Relaxed structures from a DFT study of randomly placed Si atoms on Ti sites in TiSi2 (Cmcm); 12.1 per 100 lattice sites, or 36% of the Ti sites

They can include metastable forms, forms that only their symmetry keeps from distorting, and reference structures, such as a clean host or a free molecule. Many lattices were held, and may come from another functional. Learned potentials proposed many of the starting structures, and made any amorphous part.

A periodic cell (156 Si and 42 Ti atoms), relaxed in PBEsol with the lattice free:
198
Lattice="-8.9368 6.948 7.1152 3.5401 13.7977 -3.5049 -10.7566 -0.0132 -10.7003" pbc="T T T"
Ti -7.309 12.31 -13.375
Ti -8.948 8.326 -11.569
Si -7.226 10.353 -11.571
Si -9.013 12.969 -11.507
Si -5.55 12.874 -11.426
Si -9.447 5.749 -10.848
Si -7.213 14.993 -10.51
Si -10.787 7.732 -9.841
Si -7.055 8.002 -9.761
Si -8.983 10.312 -9.784
Ti -10.781 12.244 -9.829
Si -5.516 10.147 -9.744
Ti -7.271 12.278 -9.687
Si -10.903 17.12 -9.712
Si -9.42 14.585 -9.568
Si -10.785 2.461 -9.154
Si -4.484 12.369 -8.942
Si -12.404 13.824 -8.711
Si -11.862 5.702 -8.597
Si -9.436 5.833 -8.408
Si -10.859 10.176 -8.199
Si -7.048 6.365 -8.056
Ti -12.647 8.258 -8.061
Si -14.4 10.207 -8.101
Ti -14.493 15.283 -8.056
Si -12.675 3.416 -8.008
Ti -9.008 8.385 -7.997
Si -7.212 10.232 -7.954
Si -3.65 10.271 -7.988
Si -1.83 13.159 -8.011
Si -12.662 17.263 -7.967
Si -9.015 3.497 -7.932
Si -9.226 17.34 -7.914
Si -9.076 12.984 -7.793
Si -5.955 13.89 -7.828
Si -7.426 15.797 -7.516
Si -4.708 8.267 -7.155
Si -11.275 12.308 -7.05
Si -10.091 15.152 -7.104
Si -4.666 5.316 -7.007
Si -13.838 12.46 -6.983
Si -8.385 1.14 -6.599
Si -10.82 7.135 -6.582
Si -12.52 14.857 -6.499
Si -9.239 10.669 -6.395
Si -7.045 3.257 -6.311
Ti -16.147 5.487 -6.26
Si -14.433 7.611 -6.261
Si -6.966 8.039 -6.346
Si -12.569 10.167 -6.343
Si -16.168 10.422 -6.253
Ti -3.596 12.37 -6.332
Si -16.163 14.549 -6.261
Ti -12.752 5.389 -6.206
Si -1.819 10.52 -6.154
Ti -7.233 12.171 -6.224
Ti -0.048 12.408 -6.208
Si -14.446 17.288 -6.235
Si -10.922 17.403 -6.154
Ti -12.721 19.273 -6.211
Si -10.755 3.554 -6.08
Si -8.242 5.305 -6.133
Si -5.403 10.43 -6.126
Si -1.927 14.669 -6.089
Si -4.659 14.692 -5.732
Si -8.476 14.424 -5.457
Si -16.934 8.104 -5.422
Si -2.801 8.061 -5.393
Si -9.294 8.546 -5.281
Si -6.044 5.89 -5.117
Si -14.247 10.951 -4.765
Si -12.43 12.944 -4.701
Si -6.575 15.619 -4.65
Si -17.993 6.072 -4.573
Ti -10.889 15.314 -4.581
Si -3.628 5.946 -4.508
Ti -12.662 8.28 -4.471
Si -7.266 10.121 -4.478
Si -10.884 10.396 -4.531
Si -5.41 12.578 -4.538
Si -1.833 12.962 -4.459
Ti -14.352 15.243 -4.538
Si -9.062 17.259 -4.493
Ti -7.129 1.529 -4.438
Si -5.365 3.463 -4.402
Si -8.904 3.609 -4.404
Si -10.959 5.972 -4.435
Si -14.452 6.066 -4.424
Ti -5.259 8.366 -4.418
Si -18 10.368 -4.398
Si -3.575 10.38 -4.431
Si 0 10.47 -4.403
Si 1.677 13.039 -4.391
Si -16.027 13.073 -4.395
Si -12.638 17.231 -4.433
Si -8.724 6.522 -4.127
Si -15.209 8.845 -4.052
Si -8.639 12.308 -4.125
Si -1.095 8.39 -3.818
Si -12.041 19.513 -3.735
Si -3.855 15.373 -3.545
Si -7.11 7.543 -2.812
Si -10.715 7.857 -2.824
Si -5.785 14.055 -2.752
Si -9.328 14.413 -2.841
Si -12.578 14.457 -2.835
Si -7.307 17.629 -2.789
Ti -1.853 5.347 -2.705
Ti -12.673 5.49 -2.657
Si -18.181 7.518 -2.673
Si -3.52 7.574 -2.718
Si -9.061 10.072 -2.737
Si -12.593 10.268 -2.694
Si -5.449 10.364 -2.669
Si -16.274 10.737 -2.669
Ti -10.802 12.222 -2.71
Si -7.114 3.431 -2.604
Si -3.596 3.379 -2.613
Si -10.636 4.02 -2.643
Ti -5.29 5.433 -2.637
Si 1.726 10.342 -2.608
Si -1.806 10.413 -2.586
Ti -3.572 12.272 -2.631
Ti -14.249 12.383 -2.628
Ti -0.083 12.355 -2.597
Si -1.879 14.505 -2.633
Si 1.711 14.58 -2.529
Si -14.312 7.369 -2.359
Si -10.807 16.647 -2.41
Si 0.06 7.089 -2.204
Si -7.436 12.2 -1.941
Si -7.451 15.465 -1.859
Si -16.291 8.434 -1.689
Si -9.222 18.258 -1.489
Si -4.67 15.397 -1.085
Si -8.855 3.897 -1.033
Si -7.193 6.063 -0.993
Si -10.721 6.208 -0.96
Ti -5.369 8.283 -0.951
Ti -1.818 8.291 -0.958
Si -14.323 10.179 -0.957
Ti -3.617 1.369 -0.86
Si -5.359 3.43 -0.86
Ti -9.003 8.23 -0.923
Ti -12.476 8.272 -0.854
Si -10.793 10.293 -0.92
Si -3.64 10.274 -0.909
Si -0.012 10.294 -0.858
Si -5.588 17.534 -0.864
Si -1.809 3.35 -0.842
Si -3.586 6.023 -0.828
Si -7.246 10.102 -0.844
Si -5.333 12.689 -0.796
Si -11.919 13.682 -0.756
Ti -0.216 15.198 -0.836
Si -1.855 13.021 -0.744
Si -9.272 13.114 -0.714
Si -10.255 15.484 -0.28
Si -1.197 5.665 -0.227
Si -13.083 5.801 -0.004
Si -2.713 15.152 0.151
Si -8.008 15 0.391
Si -14.44 7.788 0.716
Ti -8.932 5.596 0.848
Si -7.208 7.705 0.839
Si -1.877 10.295 0.822
Si -3.595 3.448 0.91
Ti -5.404 5.506 0.858
Si -3.646 7.731 0.873
Si -9.043 10.146 0.911
Si -12.509 10.202 0.887
Si -5.422 10.287 0.869
Ti -7.303 12.268 0.868
Si -5.527 14.391 0.932
Si -7.28 17.361 0.902
Ti -5.501 19.401 0.92
Si -7.201 3.685 0.996
Si -10.64 7.914 0.995
Ti -10.794 12.129 0.988
Ti -3.607 12.268 0.979
Si -3.698 17.376 0.953
Si -3.606 6.001 2.568
Si -10.845 6.186 2.575
Si -7.259 10.267 2.629
Si -9.01 13.139 2.627
Si -5.397 3.532 2.675
Si -7.182 6.214 2.71
Ti -5.478 8.325 2.689
Ti -12.594 8.36 2.723
Si -10.77 10.199 2.716
Si -5.508 17.299 2.667
Si -5.382 12.822 2.765
Ti -7.264 15.252 2.804
Si -8.123 8.151 3.789
Si -10.749 7.787 4.395
Ti -7.185 12.288 4.379
Si -8.994 10.358 4.475
Ti -8.991 8.365 6.246

A periodic cell (156 Si and 42 Ti atoms), relaxed in PBEsol with the lattice free:
198
Lattice="10.6795 0.0152 7.0984 -3.611 -13.8094 3.5944 8.9128 -6.8493 -10.6807" pbc="T T T"
Ti 8.965 -8.257 -9.81
Ti 7.084 -12.307 -8.098
Si 8.865 -10.369 -8.132
Si 10.804 -7.712 -7.867
Si 5.98 -8.112 -7.322
Si 8.372 -8.062 -7.208
Si 13.325 -8.108 -7.169
Si 10.198 -12.42 -6.708
Si 10.661 -9.965 -6.421
Si 5.348 -13.199 -6.259
Si 7.126 -6 -6.298
Si 10.842 -5.881 -6.326
Si 5.334 -17.323 -6.158
Ti 7.103 -15.39 -6.234
Si 7.09 -10.639 -6.128
Si 8.057 -12.995 -5.736
Si 4.74 -8.007 -5.309
Si 8.781 -9.212 -5.129
Si 9.003 -19.459 -5.03
Si 9.315 -15.049 -4.829
Si 12.529 -9.62 -4.788
Si 10.709 -7.575 -4.597
Si 14.17 -7.539 -4.608
Si 5.341 -14.93 -4.518
Si 11.234 -11.665 -4.523
Si 5.282 -10.324 -4.55
Ti 5.3 -5.358 -4.494
Ti 5.286 -19.3 -4.414
Si 3.51 -17.36 -4.401
Si 7.111 -17.427 -4.362
Si 10.649 -17.3 -4.396
Si 7.122 -7.397 -4.392
Ti 12.482 -5.477 -4.414
Ti 8.857 -5.392 -4.4
Si 12.795 -14.817 -4.188
Si 4.203 -12.564 -4.129
Si 13.983 -12.55 -3.618
Si 7.529 -12.295 -3.52
Si 9.695 -13.124 -3.295
Si 10.45 -19.693 -2.856
Ti 3.545 -15.273 -2.775
Si 16.139 -13.186 -2.768
Si 14.185 -10.228 -2.762
Si 17.795 -10.225 -2.751
Si 7.185 -10.075 -2.801
Si 10.602 -10.003 -2.821
Ti 15.94 -8.26 -2.754
Ti 5.278 -8.233 -2.779
Si 1.76 -17.254 -2.681
Si 3.509 -10.221 -2.721
Ti 12.475 -8.163 -2.709
Ti 8.894 -8.13 -2.705
Si 10.644 -6.099 -2.695
Si 14.219 -6.091 -2.674
Si 3.619 -5.984 -2.685
Si 8.926 -17.397 -2.631
Si 12.4 -17.393 -2.611
Si 5.284 -17.268 -2.638
Ti 7.183 -15.415 -2.587
Ti 10.752 -15.399 -2.621
Si 2.037 -12.779 -2.649
Si 6.898 -5.717 -2.559
Si 5.379 -3.524 -2.634
Si 11.993 -13.034 -2.501
Si 17.776 -6.33 -2.53
Si 5.711 -13.26 -2.435
Si 13.621 -15.22 -1.865
Si 1.408 -8.605 -1.927
Si 9.132 -14.166 -1.113
Si 4.05 -12.063 -1.108
Si 10.427 -11.764 -1.071
Si 15.888 -14.756 -0.977
Ti 14.292 -12.312 -1.012
Si 16.028 -10.352 -1.046
Si 5.481 -10.161 -0.987
Si 12.415 -10.221 -1.019
Si 7.075 -7.482 -0.981
Si 1.927 -0.942 -1
Si 7.086 -17.442 -0.935
Si 3.483 -17.196 -0.899
Si 1.956 -14.382 -0.94
Si 8.768 -10.084 -0.95
Si 14.236 -7.674 -0.886
Si 3.507 -7.559 -0.909
Ti 12.389 -5.457 -0.876
Ti 15.974 -5.485 -0.891
Ti 8.872 -5.432 -0.92
Si 7.082 -3.52 -0.886
Si 10.642 -3.47 -0.893
Si 3.625 -3.429 -0.939
Ti 12.416 -19.331 -0.844
Si 10.632 -17.3 -0.838
Si 14.161 -17.346 -0.815
Si 5.316 -14.959 -0.815
Si 1.836 -10.632 -0.752
Si 10.667 -7.563 -0.825
Ti 1.832 -5.366 -0.817
Si 12.186 -14.003 -0.375
Si 7.082 -12.228 -0.335
Si 0.029 -15.184 0.112
Si 7.667 -15.405 0.175
Si 4.333 -5.667 0.305
Ti 5.357 -8.246 0.749
Si 14.248 -10.235 0.751
Ti 12.491 -8.278 0.847
Si 8.855 -17.399 0.91
Si 12.322 -17.395 0.937
Si 5.257 -17.264 0.897
Si 5.123 -13.049 0.907
Si 1.965 -12.909 0.945
Si 9.113 -12.926 0.91
Si -0.048 -10.421 0.938
Si 3.597 -10.301 0.887
Si 7.079 -10.161 0.944
Si 10.707 -10.236 0.894
Ti 1.675 -8.35 0.863
Ti 8.871 -8.249 0.868
Si 14.16 -6.098 0.946
Si 7.196 -6.047 0.949
Si 8.898 -3.559 0.927
Si 5.403 -3.492 0.86
Si 1.8 -3.351 0.86
Si 12.403 -3.378 0.877
Ti 3.644 -1.461 0.874
Ti 10.481 -15.329 0.988
Ti 3.573 -15.25 0.995
Si 0.049 -6.051 0.978
Si 10.453 -5.808 0.992
Si 13.85 -15.479 1.069
Si 13.121 -12.356 1.326
Si 2.423 -5.634 1.812
Si 6.292 -1.279 1.874
Si 6.177 -14.972 1.967
Si 1.179 -14.855 2.21
Si 3.726 -7.591 2.466
Si 12.397 -14.306 2.594
Ti 7.082 -12.293 2.608
Si 8.896 -10.452 2.562
Si 12.492 -10.3 2.592
Si 10.769 -7.49 2.629
Si 7.221 -3.514 2.64
Si 14.229 -3.468 2.579
Si 10.587 -17.392 2.674
Si 8.699 -14.561 2.662
Ti -0.015 -12.444 2.72
Ti 10.745 -12.239 2.726
Si -1.803 -10.488 2.714
Si 1.74 -10.4 2.654
Si 5.301 -10.136 2.713
Si 6.874 -7.623 2.745
Ti 5.313 -5.439 2.722
Ti 12.427 -5.351 2.658
Si 3.555 -3.47 2.663
Si 10.659 -3.42 2.69
Ti 3.601 -12.178 2.757
Si -0.071 -7.631 2.783
Si 13.344 -7.878 3.272
Si 8.249 -5.597 3.477
Si 4.179 -15.026 3.551
Si 8.913 -8.422 3.777
Si 10.746 -15.371 3.996
Si 2.011 -8.264 3.998
Si 1.902 -13.245 4.28
Ti 6.952 -15.253 4.432
Si -1.907 -13.147 4.436
Si 5.366 -12.999 4.366
Si 8.87 -12.972 4.43
Si 10.613 -5.787 4.379
Si 5.371 -3.417 4.414
Ti 7.145 -1.431 4.366
Si 7.152 -10.497 4.488
Si 0.013 -10.418 4.462
Si 10.574 -10.369 4.485
Si 3.509 -10.288 4.528
Si 12.466 -3.359 4.463
Si 8.938 -3.331 4.466
Ti 10.647 -1.359 4.458
Si 3.662 -6.379 4.617
Si 5.643 -8.559 4.848
Si 6.448 -5.698 5.142
Si 7.781 -7.871 5.857
Si 5.23 -14.565 6.18
Si 8.716 -14.59 6.183
Ti 3.579 -12.362 6.207
Si 10.386 -7.471 6.206
Ti 8.919 -5.327 6.208
Si 7.113 -3.392 6.167
Si 10.707 -3.387 6.208
Si 8.882 -0.84 6.226
Ti 7.094 -12.433 6.258
Ti 10.652 -12.417 6.255
Si 8.865 -10.388 6.299
Si 5.343 -10.471 6.383
Si 5.281 -13.032 8.029
Si 8.822 -12.966 8.071
Si 7.091 -10.387 8.074
Ti 8.888 -8.407 8.078
Ti 6.987 -12.4 9.829
